Relaxed structures: Fm-3m CaO(100) on Fm-3m NaH(100)

5 cells of CaO(100) on 5 of NaH(100), with [03-1] along [01-3]; the film is strained by −0.7% and −0.7% in the plane and +0.6% along its normal. The learned potential PET-MAD placed the film on the substrate, for up to three pairs of terminations. DFT then relaxed up to 6 Å on each side of the interface, with the rest of the substrate held and the rest of the film rigid, and the same atoms of each slab alone.

The interface (40 Ca, 40 H, 40 Na and 40 O atoms), relaxed in r2SCAN+rVV10:
160
Lattice="3.3651 6.7302 0 -6.7302 3.3651 0 0 0 50.4" pbc="T T F"
H -0.002 0.004 7.072
Na -1.68 1.683 7.093
H -3.367 3.369 7.072
H -0.002 3.369 7.072
Na -5.045 5.048 7.093
Na -1.68 5.048 7.093
Na 1.685 5.048 7.093
H -3.367 6.734 7.072
H -0.002 6.734 7.072
Na -1.68 8.413 7.093
H -1.68 1.69 9.468
Na -6.72 3.372 9.462
Na -3.355 3.372 9.462
Na 0.01 3.372 9.462
H -5.045 5.055 9.468
H -1.68 5.055 9.468
H 1.685 5.055 9.468
Na -3.355 6.737 9.462
Na 0.01 6.737 9.462
H -1.68 8.42 9.468
H 0 0 11.836
Na -1.683 1.683 11.836
H -3.365 3.365 11.836
H 0 3.365 11.836
Na -5.048 5.048 11.836
Na -1.683 5.048 11.836
Na 1.683 5.048 11.836
H -3.365 6.73 11.836
H 0 6.73 11.836
Na -1.683 8.413 11.836
Na 0 0 14.215
H -1.683 1.683 14.215
Na -3.365 3.365 14.215
Na 0 3.365 14.215
H -5.048 5.048 14.215
H -1.683 5.048 14.215
H 1.683 5.048 14.215
Na -3.365 6.73 14.215
Na 0 6.73 14.215
H -1.683 8.413 14.215
H 0 0 16.595
Na -1.683 1.683 16.595
H -3.365 3.365 16.595
H 0 3.365 16.595
Na -5.048 5.048 16.595
Na -1.683 5.048 16.595
Na 1.683 5.048 16.595
H -3.365 6.73 16.595
H 0 6.73 16.595
Na -1.683 8.413 16.595
Na 0 0 18.974
H -1.683 1.683 18.974
Na -3.365 3.365 18.974
Na 0 3.365 18.974
H -5.048 5.048 18.974
H -1.683 5.048 18.974
H 1.683 5.048 18.974
Na -3.365 6.73 18.974
Na 0 6.73 18.974
H -1.683 8.413 18.974
H 0.006 3.358 21.309
Na -1.675 8.407 21.269
Na -1.642 1.71 21.359
H -3.406 3.352 21.358
Na -1.653 5 21.363
Na 1.633 5.023 21.356
Na -5.069 5.089 21.353
H -3.331 6.746 21.353
H -0.01 6.765 21.359
H -3.347 10.054 21.354
Na -3.236 6.685 23.643
Na -3.41 9.957 23.635
H -1.555 1.643 23.712
Na -3.503 3.423 23.672
H -1.718 4.915 23.705
H 1.554 5.09 23.732
H -4.997 5.17 23.736
Na 0.062 6.86 23.681
H -1.677 8.397 23.888
Na 0.009 3.341 23.961
Ca -0.311 0.917 26.625
O 0.045 3.264 26.572
Ca -2.296 3.617 26.623
O -4.641 3.917 26.643
Ca 0.41 5.606 26.616
Ca -4.338 6.262 26.617
O 0.704 7.947 26.646
Ca -1.639 8.311 26.566
O -1.99 5.97 26.655
O -3.973 8.662 26.653
O -0.29 0.916 28.969
Ca 0.049 3.262 28.986
O -2.297 3.597 28.971
Ca -4.662 3.921 28.979
O 0.388 5.604 28.973
Ca -1.971 5.964 28.978
O -4.338 6.284 28.971
Ca 0.708 7.968 28.978
O -1.634 8.309 28.996
Ca -3.979 8.643 28.979
Ca -0.288 0.904 31.377
O 0.048 3.26 31.377
Ca -2.308 3.596 31.377
O -4.663 3.933 31.377
Ca 0.385 5.615 31.377
O -1.971 5.952 31.377
Ca -4.327 6.288 31.377
O 0.721 7.971 31.377
Ca -1.635 8.307 31.377
O -3.99 8.644 31.377
O -0.288 0.904 33.788
Ca 0.048 3.26 33.788
O -2.308 3.596 33.788
Ca -4.663 3.933 33.788
O 0.385 5.615 33.788
Ca -1.971 5.952 33.788
O -4.327 6.288 33.788
Ca 0.721 7.971 33.788
O -1.635 8.307 33.788
Ca -3.99 8.644 33.788
Ca -0.288 0.904 36.199
O 0.048 3.26 36.199
Ca -2.308 3.596 36.199
O -4.663 3.933 36.199
Ca 0.385 5.615 36.199
O -1.971 5.952 36.199
Ca -4.327 6.288 36.199
O 0.721 7.971 36.199
Ca -1.635 8.307 36.199
O -3.99 8.644 36.199
O -0.288 0.904 38.61
Ca 0.048 3.26 38.61
O -2.308 3.596 38.61
Ca -4.663 3.933 38.61
O 0.385 5.615 38.61
Ca -1.971 5.952 38.61
O -4.327 6.288 38.61
Ca 0.721 7.971 38.61
O -1.635 8.307 38.61
Ca -3.99 8.644 38.61
Ca -0.287 0.903 41.008
O 0.047 3.259 40.998
Ca -2.306 3.595 41.008
O -4.664 3.932 40.998
Ca 0.386 5.614 41.008
O -1.972 5.951 40.998
Ca -4.325 6.287 41.008
O 0.72 7.97 40.998
Ca -1.633 8.306 41.008
O -3.991 8.643 40.998
O -0.289 0.901 43.352
Ca 0.049 3.257 43.385
O -2.308 3.593 43.352
Ca -4.662 3.93 43.385
O 0.384 5.612 43.352
Ca -1.97 5.949 43.385
O -4.327 6.285 43.352
Ca 0.722 7.968 43.385
O -1.635 8.304 43.352
Ca -3.989 8.641 43.385

The strained slab of Fm-3m CaO(100) alone (40 Ca and 40 O atoms), relaxed in r2SCAN+rVV10:
80
Lattice="3.3651 6.7302 0 -6.7302 3.3651 0 0 0 30.24" pbc="T T F"
Ca -0.286 0.899 6.738
Ca -2.305 3.591 6.738
Ca 0.387 5.611 6.738
Ca -4.324 6.284 6.738
Ca -1.632 8.303 6.738
O 0.05 3.255 6.761
O -4.661 3.928 6.761
O -1.969 5.947 6.761
O 0.723 7.966 6.761
O -3.988 8.639 6.761
O -0.286 0.9 9.099
Ca 0.051 3.255 9.109
O -2.305 3.592 9.099
Ca -4.661 3.928 9.109
O 0.387 5.611 9.099
Ca -1.969 5.947 9.109
O -4.324 6.284 9.099
Ca 0.724 7.966 9.109
O -1.632 8.303 9.099
Ca -3.988 8.639 9.109
Ca -0.286 0.9 11.504
O 0.05 3.256 11.504
Ca -2.305 3.593 11.504
O -4.661 3.929 11.504
Ca 0.387 5.612 11.504
O -1.969 5.948 11.504
Ca -4.324 6.285 11.504
O 0.723 7.967 11.504
Ca -1.632 8.304 11.504
O -3.988 8.64 11.504
O -0.286 0.9 13.915
Ca 0.05 3.256 13.915
O -2.305 3.593 13.915
Ca -4.661 3.929 13.915
O 0.387 5.612 13.915
Ca -1.969 5.948 13.915
O -4.324 6.285 13.915
Ca 0.723 7.967 13.915
O -1.632 8.304 13.915
Ca -3.988 8.64 13.915
Ca -0.286 0.9 16.326
O 0.05 3.256 16.326
Ca -2.305 3.593 16.326
O -4.661 3.929 16.326
Ca 0.387 5.612 16.326
O -1.969 5.948 16.326
Ca -4.324 6.285 16.326
O 0.723 7.967 16.326
Ca -1.632 8.304 16.326
O -3.988 8.64 16.326
O -0.286 0.9 18.737
Ca 0.05 3.256 18.737
O -2.305 3.593 18.737
Ca -4.661 3.929 18.737
O 0.387 5.612 18.737
Ca -1.969 5.948 18.737
O -4.324 6.285 18.737
Ca 0.723 7.967 18.737
O -1.632 8.304 18.737
Ca -3.988 8.64 18.737
Ca -0.285 0.899 21.135
O 0.05 3.256 21.124
Ca -2.304 3.592 21.135
O -4.661 3.928 21.124
Ca 0.388 5.611 21.135
O -1.969 5.948 21.124
Ca -4.323 6.284 21.135
O 0.723 7.967 21.124
Ca -1.631 8.303 21.135
O -3.988 8.64 21.124
O -0.286 0.897 23.479
Ca 0.052 3.253 23.511
O -2.306 3.589 23.479
Ca -4.66 3.926 23.511
O 0.386 5.608 23.479
Ca -1.967 5.945 23.511
O -4.325 6.282 23.479
Ca 0.725 7.964 23.511
O -1.633 8.301 23.479
Ca -3.987 8.637 23.511
